Relaxed crystal structures

ScRhH2 (P4/mmm), relaxed in r2SCAN:
{"group": "P4/mmm", "cell": {"a": 3.557, "c": 3.103}, "sites": [["Sc", "1a", 0, 0, 0], ["Rh", "1d", 0.5, 0.5, 0.5], ["H", "2e", 0, 0.5, 0.5]]}

RhH (F-43m), relaxed in r2SCAN:
{"group": "F-43m", "cell": {"a": 4.124}, "sites": [["Rh", "4a", 0, 0, 0], ["H", "4c", 0.25, 0.25, 0.25]]}

Rh2H3 (P-4m2), relaxed in r2SCAN:
{"group": "P-4m2", "cell": {"a": 2.985, "c": 4.244}, "sites": [["Rh", "2g", 0, 0.5, 0.2537], ["H", "1a", 0, 0, 0], ["H", "1b", 0.5, 0.5, 0], ["H", "1c", 0.5, 0.5, 0.5]]}

Rh2H3 (P-3m1), relaxed in r2SCAN:
{"group": "P-3m1", "cell": {"a": 2.905, "c": 4.995}, "sites": [["Rh", "2d", "1/3", "2/3", 0.238], ["H", "2d", "1/3", "2/3", 0.6141], ["H", "1a", 0, 0, 0]]}

Rh2H3 (P-4m2), relaxed in PBEsol:
{"group": "P-4m2", "cell": {"a": 2.974, "c": 4.202}, "sites": [["Rh", "2g", 0, 0.5, 0.2549], ["H", "1a", 0, 0, 0], ["H", "1b", 0.5, 0.5, 0], ["H", "1c", 0.5, 0.5, 0.5]]}

Rh2H3 (R3m), relaxed in r2SCAN:
{"group": "R3m", "cell": {"a": 2.991, "c": 14.7}, "sites": [["Rh", "3a", 0, 0, 0], ["Rh", "3a", 0, 0, 0.5014], ["H", "3a", 0, 0, 0.1382], ["H", "3a", 0, 0, 0.3781], ["H", "3a", 0, 0, 0.6215]]}

Rh3H5 (I-4m2), relaxed in r2SCAN:
{"group": "I-4m2", "cell": {"a": 3.043, "c": 12.556}, "sites": [["Rh", "2a", 0, 0, 0], ["Rh", "4e", 0, 0, 0.3316], ["H", "2c", 0, 0.5, 0.25], ["H", "4f", 0, 0.5, 0.083], ["H", "4f", 0, 0.5, 0.5951]]}

RhH (P42/mmc), relaxed in PBEsol:
{"group": "P4_2/mmc", "cell": {"a": 2.824, "c": 4.313}, "sites": [["Rh", "2c", 0, 0.5, 0], ["H", "2e", 0, 0, 0.25]]}

Rh2H (P-4m2), relaxed in r2SCAN:
{"group": "P-4m2", "cell": {"a": 2.778, "c": 4.115}, "sites": [["Rh", "2g", 0, 0.5, 0.2777], ["H", "1a", 0, 0, 0]]}

Rh2H (P-4m2), relaxed in PBEsol:
{"group": "P-4m2", "cell": {"a": 2.756, "c": 4.034}, "sites": [["Rh", "2g", 0, 0.5, 0.2739], ["H", "1a", 0, 0, 0]]}
